Computed properties of MgCu2InGaS5 (Cm)

MgCu2InGaS5 was built from MgCu2In2S5 (Cm; itself a constructed crystal) by replacing 50% of the In by Ga in an ordered pattern.

Method
Structure relaxed by HSE06 in our DFT code. Relaxed separately: r2SCAN (our DFT code) and the machine-learned potential PET-OMat-S.

Computing times, on virtual CPUs of a shared AMD EPYC server
Method | k-points | One run
HSE06 (our DFT code) | 4×3×4 | 88 s on 2 CPUs
r2SCAN (our DFT code) | 6×5×6 | 2.2 min on 1 CPU
MS-PBEl (VASP) | 6×5×6 | not given
r2SCAN+D3(BJ) (our DFT code) | 6×5×6 | 80 s on 1 CPU
M06-2X (VASP) | 4×3×4 | not given
PET-OMat-S | n/a | under 1 s on 1 CPU
One run is the wall time to compute the 10-atom cell from scratch, at fixed geometry with those k-points, plus any analysis of its bands, orbitals and charges, which differs between methods. Semilocal runs correct the energies, forces and stresses of HSE06 (our DFT code) for a coarse k-mesh, and a single run's time leaves them out.

The formation energy's elemental references include the S8 molecule. The HSE06 k-mesh is coarse, which can put its gap about 0.05 eV off.

Properties
Property | HSE06 | r2SCAN | PET-OMat-S
Band gap (eV) | 1.49 | 0.62 | n/a
Formation energy (eV/atom) | −0.844 | −0.864 | −0.693
Volume per atom (Å³) | 20.70 | 20.40 | 20.90
Bulk modulus (GPa) | n/a | n/a | 65
Harmonic-mean electron mass (m_e) | n/a | 0.170 | n/a

In HSE06 the gap is direct. M06-2X typically makes a semiconductor's gap 2.3 eV too wide. The hybrid M06-2X in the program VASP disagrees on the band gap, giving 4.39 eV. Local-orbital LDA in the program GPAW disagrees on the band gap, giving 0.13 eV.

Stability
At 0 K, HSE06 finds no imaginary vibration at the zone centre. Its HSE06 energy of mixing from MgCu2In2S5 and MgCu2Ga2S5 in the Cm structure is +4 meV/atom.

Structure
The crystal is monoclinic, Cm (No. 8), with a = 20.236 Å, b = 3.871 Å, c = 5.488 Å, β = 105.6°. Its sites are Mg 2a (0.4072, 0, 0.415); S 2a (0.0984, 0, 0.375), 2a (0.2955, 0, 0.528), 2a (0.5055, 0, 0.777), 2a (0.6915, 0, 0.965), 2a (0.9028, 0, 0.146); Cu 2a (0.0050, 0, 0.010), 2a (0.1909, 0, 0.201); Ga 2a (0.5967, 0, 0.616); In 2a (0.7947, 0, 0.811).